Relaxed crystal structures

Ni3CdN (Pm-3m), relaxed in LDA:
{"group": "Pm-3m", "cell": {"a": 3.756}, "sites": [["Ni", "3c", 0, 0.5, 0.5], ["Cd", "1a", 0, 0, 0], ["N", "1b", 0.5, 0.5, 0.5]]}

TiV2GeN (Cmcm), no spin, relaxed in r2SCAN:
{"group": "Cmcm", "cell": {"a": 3.074, "b": 9.948, "c": 7.941}, "sites": [["Ti", "4c", 0, 0.0416, 0.25], ["V", "8f", 0, 0.3688, 0.045], ["Ge", "4c", 0, 0.7498, 0.25], ["N", "4a", 0, 0, 0]]}
